Relaxed structures from a DFT study of Ga on Zn's site at the inversion domain boundary of the type IDB* on (10-10) in ZnO (P63mc)

They can include metastable forms and reference structures, such as a clean host or a free molecule. Learned potentials proposed many of the starting structures, and made any amorphous part.

A guest at one site (GaO144Zn143, charge +1), relaxed in r2SCAN:
288
Lattice="9.7068 0 0 0 10.4233 0 0 0 33.7427" pbc="T T T"
O 0 3.219 0.886
O 3.237 3.219 0.886
O 6.472 3.22 0.892
Zn 0.001 5.198 0.864
Zn 3.237 5.198 0.864
Zn 6.472 5.199 0.867
O 0.001 8.431 0.881
O 3.237 8.431 0.881
O 6.472 8.431 0.884
Zn 0 10.408 0.865
Zn 3.237 10.408 0.865
Zn 6.472 10.41 0.869
O 1.619 0.61 1.818
O 4.853 0.612 1.82
O 8.091 0.612 1.82
Zn 1.619 2.586 1.792
Zn 4.853 2.588 1.801
Zn 8.091 2.588 1.801
O 1.619 5.82 1.817
O 4.853 5.82 1.818
O 8.091 5.82 1.818
Zn 1.619 7.798 1.792
Zn 4.854 7.798 1.795
Zn 8.09 7.798 1.795
O 1.618 3.211 3.689
O 4.847 3.211 3.699
O 8.097 3.211 3.699
Zn 1.618 5.193 3.666
Zn 4.857 5.194 3.67
Zn 8.086 5.194 3.67
O 1.618 8.411 3.684
O 4.849 8.417 3.684
O 8.094 8.417 3.684
Zn 1.618 10.385 3.662
Zn 4.856 10.393 3.668
Zn 8.088 10.393 3.668
O 0.005 0.6 4.617
O 3.231 0.6 4.617
O 6.472 0.594 4.617
Zn 0.004 2.564 4.57
Zn 3.233 2.564 4.57
Zn 6.472 2.563 4.585
O 0.002 5.797 4.628
O 3.235 5.797 4.628
O 6.472 5.814 4.615
Zn 0.001 7.778 4.593
Zn 3.236 7.778 4.593
Zn 6.472 7.79 4.592
O 0.086 3.177 6.528
O 3.15 3.177 6.528
O 6.471 3.217 6.464
Zn 0.001 5.216 6.494
Zn 3.235 5.216 6.494
Zn 6.472 5.206 6.483
O 0.009 8.421 6.48
O 3.228 8.421 6.48
O 6.472 8.418 6.476
Zn 3.26 10.383 6.468
Zn 6.472 10.397 6.487
Zn 9.683 10.383 6.468
O 4.848 0.595 7.395
O 8.095 0.595 7.395
O 1.618 0.687 7.371
Ga 1.618 2.58 7.389
Zn 4.873 2.614 7.384
Zn 8.07 2.614 7.384
O 1.618 5.768 7.424
O 4.849 5.778 7.407
O 8.094 5.778 7.407
Zn 1.618 7.801 7.388
Zn 4.856 7.818 7.387
Zn 8.087 7.818 7.387
O 1.618 2.695 9.248
O 4.849 2.664 9.339
O 8.093 2.664 9.339
O 1.618 7.895 9.347
O 4.853 7.872 9.347
O 8.089 7.872 9.347
Zn 1.618 0.598 9.392
Zn 4.863 0.631 9.372
Zn 8.079 0.632 9.372
Zn 4.856 5.847 9.384
Zn 8.086 5.847 9.384
Zn 1.618 5.871 9.401
O 0 0.042 10.266
O 3.235 0.042 10.266
O 6.471 0.03 10.276
Zn 3.253 3.281 10.27
Zn 6.471 3.265 10.27
Zn 9.69 3.281 10.27
O 0.003 5.247 10.282
O 3.233 5.247 10.282
O 6.471 5.241 10.281
Zn 3.243 8.473 10.276
Zn 6.471 8.47 10.274
Zn 9.698 8.473 10.276
O 0.011 2.64 12.113
O 3.224 2.64 12.113
O 6.471 2.639 12.13
O -0.001 7.857 12.137
O 3.235 7.857 12.137
O 6.471 7.851 12.138
Zn 3.236 0.664 12.165
Zn 6.471 0.664 12.163
Zn 9.705 0.664 12.165
Zn 3.236 5.883 12.172
Zn 6.471 5.876 12.167
Zn 9.705 5.883 12.172
O 1.617 0.033 13.068
O 4.852 0.032 13.069
O 8.09 0.032 13.069
Zn 1.617 3.269 13.084
Zn 4.849 3.261 13.076
Zn 8.092 3.261 13.075
O 1.617 5.245 13.075
O 4.852 5.239 13.073
O 8.09 5.238 13.073
Zn 1.617 8.476 13.087
Zn 4.855 8.475 13.087
Zn 8.086 8.475 13.087
O 1.617 2.632 14.933
O 4.85 2.631 14.93
O 8.091 2.632 14.929
O 1.617 7.845 14.94
O 4.853 7.843 14.94
O 8.088 7.843 14.94
Zn 1.617 0.654 14.957
Zn 4.852 0.654 14.957
Zn 8.089 0.654 14.957
Zn 1.617 5.867 14.961
Zn 4.853 5.864 14.958
Zn 8.088 5.864 14.958
O -0.001 0.024 15.873
O 3.235 0.024 15.873
O 6.471 0.024 15.872
Zn -0.001 3.257 15.884
Zn 3.235 3.257 15.884
Zn 6.471 3.255 15.878
O -0.001 5.235 15.875
O 3.235 5.235 15.875
O 6.471 5.233 15.874
Zn 3.235 8.469 15.888
Zn 6.471 8.468 15.887
Zn 9.706 8.469 15.888
O -0.001 2.627 17.74
O 3.235 2.627 17.74
O 6.471 2.628 17.736
O -0.001 7.839 17.744
O 3.235 7.839 17.744
O 6.471 7.839 17.743
Zn -0.001 0.649 17.754
Zn 3.235 0.649 17.754
Zn 6.471 0.649 17.753
Zn -0.001 5.861 17.756
Zn 3.235 5.861 17.756
Zn 6.471 5.86 17.754
O 1.617 0.022 18.676
O 4.853 0.022 18.676
O 8.088 0.022 18.676
Zn 1.617 3.255 18.684
Zn 4.854 3.255 18.682
Zn 8.087 3.255 18.682
O 1.617 5.233 18.677
O 4.853 5.233 18.677
O 8.088 5.233 18.677
Zn 1.617 8.467 18.686
Zn 4.853 8.467 18.686
Zn 8.088 8.467 18.686
O 1.617 2.629 20.546
O 4.853 2.629 20.545
O 8.088 2.629 20.545
O 1.617 7.841 20.548
O 4.853 7.841 20.547
O 8.088 7.841 20.547
Zn 1.617 0.651 20.553
Zn 4.853 0.651 20.553
Zn 8.088 0.651 20.553
Zn 1.617 5.862 20.554
Zn 4.853 5.862 20.554
Zn 8.088 5.862 20.554
O -0.001 0.026 21.479
O 3.235 0.026 21.479
O 6.471 0.026 21.479
Zn -0.001 3.263 21.477
Zn 3.235 3.263 21.477
Zn 6.471 3.263 21.477
O -0.001 5.237 21.479
O 3.235 5.237 21.479
O 6.471 5.237 21.479
Zn -0.001 8.474 21.478
Zn 3.235 8.474 21.478
Zn 6.471 8.474 21.478
O 0 2.632 23.347
O 3.235 2.632 23.347
O 6.471 2.632 23.347
O 0 7.843 23.347
O 3.235 7.843 23.347
O 6.471 7.843 23.347
Zn 0 0.651 23.358
Zn 3.235 0.651 23.358
Zn 6.471 0.651 23.358
Zn 0 5.863 23.358
Zn 3.235 5.863 23.358
Zn 6.471 5.863 23.359
O 1.618 0.051 24.269
O 4.853 0.051 24.269
O 8.089 0.051 24.269
Zn 1.618 3.234 24.259
Zn 4.853 3.234 24.259
Zn 8.089 3.234 24.259
O 1.618 5.262 24.269
O 4.853 5.262 24.269
O 8.089 5.262 24.269
Zn 1.618 8.446 24.259
Zn 4.853 8.446 24.259
Zn 8.089 8.446 24.259
Zn 1.618 0.023 26.236
Zn 4.854 0.023 26.236
Zn 8.09 0.023 26.236
O 1.618 3.205 26.23
O 4.854 3.205 26.23
O 8.09 3.205 26.23
Zn 1.618 5.234 26.236
Zn 4.854 5.234 26.236
Zn 8.089 5.234 26.236
O 1.618 8.417 26.23
O 4.854 8.417 26.229
O 8.09 8.417 26.229
Zn 0 2.604 27.137
Zn 3.236 2.604 27.137
Zn 6.472 2.604 27.137
Zn 0.001 7.815 27.136
Zn 3.236 7.815 27.136
Zn 6.472 7.815 27.136
O 0 0.623 27.152
O 3.236 0.623 27.152
O 6.472 0.623 27.152
O 0 5.835 27.152
O 3.236 5.835 27.152
O 6.472 5.835 27.152
O 0 3.226 29.021
O 3.237 3.226 29.021
O 6.472 3.226 29.021
Zn 0.001 5.201 29.017
Zn 3.237 5.201 29.017
Zn 6.472 5.201 29.017
O 0.001 8.438 29.02
O 3.237 8.438 29.02
O 6.472 8.438 29.02
Zn 0 10.413 29.017
Zn 3.237 10.413 29.017
Zn 6.472 10.413 29.017
Zn 1.619 2.6 29.942
Zn 4.855 2.6 29.943
Zn 8.089 2.6 29.944
Zn 1.619 7.811 29.941
Zn 4.854 7.812 29.941
Zn 8.09 7.812 29.941
O 1.619 0.621 29.952
O 4.854 0.621 29.953
O 8.09 0.621 29.953
O 1.619 5.833 29.952
O 4.854 5.833 29.952
O 8.09 5.833 29.952
O 1.619 3.225 31.824
O 4.855 3.226 31.826
O 8.089 3.226 31.826
Zn 1.619 5.203 31.809
Zn 4.855 5.204 31.81
Zn 8.089 5.204 31.81
O 1.619 8.437 31.821
O 4.855 8.438 31.822
O 8.089 8.438 31.822
Zn 1.619 10.415 31.81
Zn 4.855 10.415 31.811
Zn 8.089 10.415 31.811
Zn 0 2.596 32.742
Zn 3.237 2.596 32.742
Zn 6.472 2.597 32.746
Zn 0.001 7.808 32.739
Zn 3.237 7.808 32.739
Zn 6.472 7.809 32.742
O 0.001 0.619 32.756
O 3.237 0.619 32.756
O 6.472 0.619 32.759
O 0.001 5.83 32.755
O 3.236 5.83 32.755
O 6.472 5.83 32.757

A guest at one site (GaO144Zn143, charge +1), relaxed in r2SCAN:
288
Lattice="9.7068 0 0 0 10.4233 0 0 0 33.7427" pbc="T T T"
O -0.001 3.217 0.878
O 3.234 3.217 0.881
O 6.472 3.217 0.881
Zn -0.001 5.196 0.864
Zn 3.236 5.197 0.866
Zn 6.47 5.197 0.866
O -0.001 8.426 0.886
O 3.232 8.433 0.886
O 6.474 8.433 0.886
Zn -0.001 10.402 0.863
Zn 3.233 10.41 0.872
Zn 6.473 10.41 0.872
O 1.607 0.609 1.833
O 4.853 0.61 1.822
O 8.099 0.609 1.833
Zn 1.617 2.59 1.789
Zn 4.853 2.588 1.794
Zn 8.089 2.59 1.789
O 1.616 5.817 1.82
O 4.853 5.823 1.814
O 8.09 5.817 1.82
Zn 1.618 7.793 1.796
Zn 4.853 7.8 1.796
Zn 8.088 7.793 1.796
O 1.611 3.198 3.682
O 4.853 3.212 3.678
O 8.095 3.198 3.682
Zn 1.619 5.184 3.671
Zn 4.853 5.192 3.668
Zn 8.087 5.184 3.671
O 1.614 8.424 3.69
O 4.853 8.427 3.682
O 8.092 8.424 3.69
Zn 1.64 10.392 3.667
Zn 4.853 10.404 3.674
Zn 8.066 10.392 3.667
O 3.231 0.607 4.624
O 6.476 0.608 4.624
Zn 0 2.596 4.595
Zn 3.24 2.585 4.593
Zn 6.466 2.585 4.593
O 0 5.816 4.623
O 3.233 5.81 4.614
O 6.473 5.81 4.614
Zn 0 7.773 4.574
Zn 3.241 7.781 4.593
Zn 6.465 7.781 4.593
O 0 0.566 4.717
O 0 3.2 6.475
O 3.231 3.209 6.474
O 6.475 3.209 6.474
Zn 0 5.188 6.489
Zn 3.238 5.199 6.487
Zn 6.469 5.199 6.487
O 3.232 8.436 6.47
O 6.475 8.436 6.47
O 0 8.528 6.477
Ga 0 10.404 6.492
Zn 3.253 10.408 6.484
Zn 6.453 10.408 6.484
O 1.536 0.558 7.355
O 4.853 0.596 7.403
O 8.17 0.558 7.355
Zn 4.853 2.635 7.395
Zn 1.624 2.661 7.398
Zn 8.083 2.661 7.398
O 1.611 5.808 7.394
O 4.853 5.799 7.398
O 8.095 5.808 7.395
Zn 1.638 7.818 7.393
Zn 4.853 7.826 7.385
Zn 8.069 7.818 7.393
O 1.62 2.641 9.339
O 8.088 2.642 9.338
O 1.614 7.879 9.343
O 4.854 7.873 9.344
O 8.094 7.879 9.343
Zn 1.614 0.637 9.393
Zn 4.854 0.642 9.386
Zn 8.094 0.637 9.393
O 4.854 2.664 9.35
Zn 4.854 5.844 9.377
Zn 1.617 5.851 9.38
Zn 8.091 5.851 9.38
O 0 0.025 10.27
O 3.231 0.029 10.26
O 6.477 0.029 10.26
Zn 0 3.26 10.274
Zn 3.237 3.266 10.277
Zn 6.47 3.266 10.277
O 0 5.234 10.271
O 3.232 5.242 10.272
O 6.475 5.241 10.272
Zn 0 8.466 10.284
Zn 3.238 8.468 10.272
Zn 6.469 8.468 10.272
O 0.001 2.633 12.13
O 3.234 2.633 12.132
O 6.474 2.633 12.132
O 0.001 7.843 12.139
O 3.235 7.848 12.133
O 6.473 7.848 12.133
Zn 0.001 0.659 12.167
Zn 3.235 0.659 12.158
Zn 6.473 0.659 12.158
Zn 0.001 5.868 12.163
Zn 3.236 5.873 12.162
Zn 6.472 5.873 12.162
O 1.619 0.024 13.068
O 4.854 0.025 13.063
O 8.089 0.024 13.068
Zn 1.618 3.258 13.084
Zn 4.854 3.258 13.08
Zn 8.09 3.258 13.084
O 1.619 5.236 13.071
O 4.854 5.236 13.068
O 8.089 5.236 13.071
Zn 1.62 8.468 13.086
Zn 4.854 8.469 13.082
Zn 8.089 8.468 13.086
Zn 4.854 0.65 14.95
O 1.618 2.627 14.937
O 4.854 2.627 14.935
O 8.09 2.627 14.937
O 1.619 7.839 14.94
O 4.854 7.84 14.937
O 8.089 7.839 14.94
Zn 1.619 0.65 14.954
Zn 8.089 0.65 14.954
Zn 1.619 5.861 14.955
Zn 4.854 5.861 14.953
Zn 8.09 5.861 14.955
O 0.001 0.021 15.872
O 3.237 0.021 15.871
O 6.471 0.021 15.871
Zn 0.001 3.254 15.885
Zn 3.237 3.254 15.883
Zn 6.471 3.254 15.883
O 0.001 5.232 15.873
O 3.237 5.232 15.873
O 6.471 5.232 15.873
Zn 0.001 8.465 15.886
Zn 3.237 8.465 15.885
Zn 6.471 8.465 15.885
O 0.001 2.626 17.742
O 3.236 2.626 17.741
O 6.472 2.626 17.741
O 0.001 7.838 17.744
O 3.236 7.838 17.743
O 6.471 7.838 17.743
Zn 0.001 0.648 17.751
Zn 3.237 0.648 17.75
Zn 6.471 0.648 17.75
Zn 0.001 5.86 17.752
Zn 3.236 5.86 17.752
Zn 6.472 5.86 17.752
O 1.619 0.022 18.675
O 4.854 0.022 18.676
O 8.089 0.022 18.675
Zn 1.619 3.255 18.682
Zn 4.854 3.255 18.682
Zn 8.089 3.255 18.682
O 1.619 5.233 18.676
O 4.854 5.233 18.676
O 8.089 5.233 18.676
Zn 1.619 8.467 18.683
Zn 4.854 8.467 18.684
Zn 8.089 8.467 18.683
O 1.618 2.631 20.546
O 4.854 2.631 20.546
O 8.089 2.631 20.546
O 1.618 7.842 20.547
O 4.854 7.842 20.547
O 8.089 7.842 20.547
Zn 1.618 0.652 20.551
Zn 4.854 0.652 20.551
Zn 8.089 0.652 20.551
Zn 1.618 5.863 20.551
Zn 4.854 5.863 20.551
Zn 8.089 5.863 20.551
O 0 0.028 21.479
O 3.236 0.028 21.479
O 6.472 0.028 21.479
Zn 0 3.265 21.475
Zn 3.236 3.265 21.475
Zn 6.472 3.265 21.475
O 0 5.24 21.479
O 3.236 5.24 21.479
O 6.472 5.24 21.479
Zn 0 8.476 21.476
Zn 3.236 8.476 21.477
Zn 6.472 8.476 21.477
O 0 2.634 23.346
O 3.236 2.634 23.346
O 6.471 2.634 23.346
O 0 7.846 23.347
O 3.236 7.846 23.347
O 6.471 7.846 23.347
Zn 0 0.654 23.357
Zn 3.236 0.654 23.357
Zn 6.471 0.654 23.357
Zn 0 5.866 23.357
Zn 3.236 5.866 23.357
Zn 6.471 5.866 23.357
O 1.618 0.054 24.27
O 4.854 0.054 24.27
O 8.089 0.054 24.27
Zn 1.618 3.237 24.257
Zn 4.853 3.237 24.257
Zn 8.089 3.237 24.257
O 1.618 5.265 24.269
O 4.854 5.265 24.269
O 8.089 5.265 24.269
Zn 1.618 8.448 24.258
Zn 4.853 8.448 24.258
Zn 8.089 8.448 24.258
Zn 1.618 0.024 26.235
Zn 4.853 0.024 26.235
Zn 8.088 0.024 26.235
O 1.618 3.206 26.228
O 4.853 3.206 26.228
O 8.088 3.206 26.228
Zn 1.618 5.236 26.234
Zn 4.853 5.236 26.234
Zn 8.089 5.236 26.234
O 1.618 8.418 26.23
O 4.853 8.418 26.23
O 8.088 8.418 26.23
Zn 0 2.604 27.133
Zn 3.235 2.604 27.134
Zn 6.471 2.604 27.134
Zn 0 7.816 27.135
Zn 3.235 7.816 27.136
Zn 6.471 7.816 27.136
O 0 0.623 27.153
O 3.236 0.623 27.154
O 6.471 0.623 27.154
O 0 5.835 27.152
O 3.235 5.835 27.152
O 6.471 5.835 27.152
O -0.001 3.225 29.019
O 3.236 3.225 29.019
O 6.47 3.225 29.019
Zn -0.001 5.2 29.015
Zn 3.236 5.2 29.016
Zn 6.47 5.2 29.016
O -0.001 8.437 29.021
O 3.236 8.437 29.021
O 6.47 8.437 29.021
Zn -0.001 10.411 29.016
Zn 3.236 10.412 29.017
Zn 6.47 10.412 29.017
Zn 1.617 2.599 29.938
Zn 4.853 2.599 29.939
Zn 8.088 2.599 29.938
Zn 1.617 7.81 29.941
Zn 4.853 7.811 29.943
Zn 8.088 7.81 29.941
O 1.617 0.62 29.954
O 4.853 0.62 29.957
O 8.088 0.62 29.954
O 1.617 5.832 29.952
O 4.853 5.832 29.953
O 8.088 5.832 29.952
O 1.618 3.224 31.82
O 4.853 3.224 31.822
O 8.088 3.224 31.82
Zn 1.618 5.202 31.808
Zn 4.853 5.203 31.81
Zn 8.088 5.202 31.808
O 1.617 8.436 31.824
O 4.853 8.437 31.826
O 8.089 8.436 31.824
Zn 1.618 10.413 31.809
Zn 4.853 10.414 31.815
Zn 8.088 10.413 31.809
Zn -0.001 2.595 32.735
Zn 3.235 2.595 32.738
Zn 6.471 2.595 32.738
Zn -0.001 7.805 32.74
Zn 3.235 7.807 32.742
Zn 6.471 7.807 32.742
O -0.001 0.616 32.759
O 3.233 0.617 32.763
O 6.473 0.617 32.763
O -0.001 5.828 32.755
O 3.234 5.829 32.757
O 6.471 5.829 32.757

A guest at one site (GaO144Zn143, charge +1), relaxed in r2SCAN:
288
Lattice="9.7068 0 0 0 10.4233 0 0 0 33.7427" pbc="T T T"
O 3.227 3.203 0.898
O 6.475 3.203 0.897
O 9.704 3.203 0.887
Zn 3.237 5.185 0.862
Zn 6.465 5.185 0.862
Zn 9.705 5.184 0.859
O 3.23 8.409 0.883
O 6.473 8.409 0.883
O 9.705 8.402 0.882
Zn 3.234 10.384 0.868
Zn 6.468 10.384 0.868
Zn 9.705 10.376 0.862
O 1.61 0.59 1.822
O 4.851 0.586 1.819
O 8.093 0.59 1.822
Zn 1.613 2.556 1.772
Zn 4.851 2.559 1.792
Zn 8.089 2.556 1.771
O 1.615 5.79 1.82
O 4.851 5.804 1.812
O 8.087 5.79 1.82
Zn 1.616 7.775 1.797
Zn 4.851 7.783 1.797
Zn 8.087 7.775 1.797
O 1.532 3.158 3.724
O 4.851 3.198 3.671
O 8.17 3.158 3.724
Zn 1.62 5.195 3.674
Zn 4.851 5.185 3.67
Zn 8.082 5.195 3.674
O 1.607 8.408 3.682
O 4.851 8.402 3.679
O 8.096 8.409 3.681
Zn 1.635 10.37 3.669
Zn 4.851 10.378 3.678
Zn 8.067 10.37 3.668
O 3.228 0.594 4.61
O 6.474 0.594 4.61
O 9.705 0.692 4.609
Zn 3.255 2.558 4.608
Zn 6.447 2.558 4.607
Ga 9.705 2.561 4.599
O 3.228 5.791 4.608
O 6.474 5.791 4.608
O 9.705 5.779 4.613
Zn 3.235 7.773 4.602
Zn 6.468 7.773 4.602
Zn 9.705 7.759 4.602
O 9.704 3.172 6.365
O 3.231 3.218 6.454
O 6.471 3.218 6.454
Zn 3.239 5.202 6.501
Zn 6.464 5.202 6.501
Zn 9.705 5.21 6.503
O 3.23 8.417 6.465
O 6.473 8.417 6.465
O 9.705 8.424 6.458
Zn 3.238 10.395 6.499
Zn 6.465 10.395 6.499
Zn 9.705 10.388 6.523
O 1.614 0.598 7.386
O 4.852 0.594 7.391
O 8.088 0.598 7.386
Zn 1.637 2.616 7.391
Zn 4.851 2.623 7.388
Zn 8.064 2.616 7.391
O 1.61 5.781 7.401
O 4.851 5.802 7.401
O 8.093 5.781 7.402
Zn 1.617 7.822 7.392
Zn 4.851 7.833 7.393
Zn 8.086 7.822 7.392
O 1.611 2.675 9.331
O 4.854 2.669 9.34
O 8.097 2.675 9.331
O 1.618 7.877 9.343
O 4.854 7.881 9.347
O 8.091 7.877 9.343
Zn 1.619 0.642 9.377
Zn 4.855 0.64 9.376
Zn 8.091 0.642 9.377
Zn 1.619 5.852 9.389
Zn 4.854 5.855 9.384
Zn 8.089 5.853 9.389
O 0.001 0.038 10.269
O 3.235 0.04 10.269
O 6.474 0.04 10.269
Zn 0.001 3.273 10.28
Zn 3.236 3.269 10.269
Zn 6.472 3.269 10.269
O 0.001 5.249 10.28
O 3.237 5.247 10.276
O 6.472 5.247 10.277
Zn 0.001 8.48 10.274
Zn 3.236 8.481 10.272
Zn 6.473 8.481 10.273
O 0.001 2.642 12.135
O 3.235 2.644 12.13
O 6.474 2.644 12.13
O 0.001 7.858 12.136
O 3.236 7.856 12.134
O 6.473 7.856 12.135
Zn 0.001 0.667 12.16
Zn 3.237 0.669 12.158
Zn 6.473 0.669 12.159
Zn 0.001 5.884 12.167
Zn 3.237 5.881 12.162
Zn 6.472 5.882 12.163
O 1.62 0.035 13.07
O 4.855 0.035 13.069
O 8.09 0.035 13.07
Zn 1.62 3.268 13.082
Zn 4.854 3.267 13.077
Zn 8.089 3.268 13.082
O 1.62 5.246 13.073
O 4.855 5.245 13.072
O 8.09 5.246 13.074
Zn 1.62 8.479 13.083
Zn 4.855 8.479 13.08
Zn 8.09 8.48 13.083
O 1.619 2.637 14.939
O 4.855 2.637 14.935
O 8.09 2.637 14.939
O 1.619 7.849 14.94
O 4.855 7.849 14.938
O 8.09 7.849 14.94
Zn 1.619 0.659 14.952
Zn 4.855 0.659 14.951
Zn 8.09 0.66 14.952
Zn 1.62 5.871 14.955
Zn 4.855 5.871 14.953
Zn 8.09 5.871 14.955
O 0.001 0.031 15.874
O 3.237 0.031 15.873
O 6.472 0.031 15.874
Zn 0.001 3.264 15.883
Zn 3.238 3.263 15.882
Zn 6.472 3.263 15.881
O 0.001 5.242 15.876
O 3.237 5.242 15.875
O 6.472 5.242 15.875
Zn 0.001 8.475 15.883
Zn 3.237 8.475 15.883
Zn 6.472 8.475 15.883
Zn 3.237 0.658 17.75
Zn 6.472 0.658 17.75
O 0.001 2.636 17.744
O 3.237 2.636 17.743
O 6.472 2.636 17.743
O 0.001 7.848 17.744
O 3.237 7.848 17.744
O 6.472 7.848 17.744
Zn 0.001 0.658 17.75
Zn 0.001 5.87 17.751
Zn 3.237 5.869 17.751
Zn 6.472 5.87 17.751
O 1.619 0.032 18.678
O 4.855 0.031 18.678
O 8.09 0.032 18.678
Zn 1.619 3.265 18.681
Zn 4.855 3.265 18.681
Zn 8.09 3.265 18.681
O 1.619 5.243 18.679
O 4.855 5.243 18.679
O 8.09 5.243 18.679
Zn 1.619 8.477 18.681
Zn 4.855 8.477 18.681
Zn 8.09 8.477 18.681
Zn 4.854 0.661 20.55
O 1.619 2.64 20.548
O 4.854 2.64 20.548
O 8.09 2.64 20.548
O 1.619 7.852 20.548
O 4.854 7.852 20.548
O 8.09 7.852 20.548
Zn 1.619 0.661 20.55
Zn 8.09 0.661 20.55
Zn 1.619 5.873 20.55
Zn 4.854 5.873 20.55
Zn 8.09 5.873 20.55
O 0.001 0.037 21.482
O 3.236 0.037 21.482
O 6.472 0.037 21.482
Zn 0.001 3.274 21.474
Zn 3.236 3.274 21.474
Zn 6.472 3.274 21.474
O 0.001 5.249 21.482
O 3.236 5.249 21.482
O 6.472 5.249 21.482
Zn 0.001 8.486 21.474
Zn 3.237 8.486 21.474
Zn 6.472 8.486 21.474
O 0 2.643 23.349
O 3.236 2.643 23.348
O 6.472 2.643 23.348
O 0 7.855 23.348
O 3.236 7.855 23.348
O 6.472 7.855 23.348
Zn 0 0.663 23.356
Zn 3.236 0.663 23.356
Zn 6.472 0.663 23.356
Zn 0 5.874 23.356
Zn 3.236 5.874 23.356
Zn 6.472 5.874 23.356
O 1.618 0.062 24.273
O 4.854 0.062 24.273
O 8.089 0.062 24.273
Zn 1.618 3.245 24.256
Zn 4.854 3.245 24.256
Zn 8.089 3.245 24.256
O 1.618 5.273 24.272
O 4.854 5.273 24.272
O 8.089 5.273 24.272
Zn 1.618 8.457 24.256
Zn 4.854 8.457 24.256
Zn 8.089 8.457 24.256
Zn 1.617 0.029 26.235
Zn 4.852 0.029 26.235
Zn 8.087 0.029 26.235
O 1.617 3.211 26.232
O 4.852 3.211 26.231
O 8.088 3.211 26.232
Zn 1.617 5.241 26.234
Zn 4.852 5.241 26.234
Zn 8.087 5.241 26.234
O 1.617 8.423 26.23
O 4.852 8.423 26.23
O 8.088 8.423 26.23
Zn 3.235 2.607 27.134
Zn 6.47 2.607 27.134
Zn 9.706 2.607 27.133
Zn 3.235 7.819 27.132
Zn 6.47 7.819 27.132
Zn 9.706 7.819 27.131
O 3.235 0.626 27.157
O 6.47 0.626 27.158
O 9.705 0.626 27.157
O 3.234 5.838 27.155
O 6.47 5.838 27.155
O 9.705 5.838 27.155
O 3.235 3.223 29.025
O 6.468 3.222 29.025
O 9.705 3.222 29.024
Zn 3.234 5.198 29.014
Zn 6.469 5.197 29.014
Zn 9.705 5.197 29.013
O 3.235 8.435 29.022
O 6.469 8.435 29.022
O 9.705 8.434 29.021
Zn 3.235 10.41 29.017
Zn 6.468 10.409 29.016
Zn 9.705 10.409 29.015
Zn 1.617 2.593 29.939
Zn 4.852 2.594 29.943
Zn 8.087 2.593 29.939
Zn 1.616 7.805 29.936
Zn 4.852 7.806 29.939
Zn 8.087 7.805 29.936
O 1.616 0.615 29.957
O 4.852 0.616 29.96
O 8.087 0.615 29.957
O 1.616 5.826 29.953
O 4.852 5.827 29.955
O 8.087 5.826 29.953
O 1.617 3.213 31.828
O 4.851 3.214 31.833
O 8.086 3.213 31.828
Zn 1.616 5.191 31.804
Zn 4.851 5.193 31.806
Zn 8.086 5.191 31.804
O 1.616 8.425 31.823
O 4.851 8.426 31.826
O 8.087 8.425 31.823
Zn 1.617 10.402 31.809
Zn 4.851 10.404 31.813
Zn 8.086 10.402 31.809
Zn 3.233 2.582 32.742
Zn 6.47 2.582 32.742
Zn 9.705 2.58 32.733
Zn 3.233 7.793 32.737
Zn 6.47 7.793 32.737
Zn 9.705 7.792 32.733
O 3.232 0.605 32.764
O 6.47 0.605 32.764
O 9.705 0.603 32.761
O 3.232 5.814 32.756
O 6.47 5.814 32.756
O 9.705 5.814 32.755
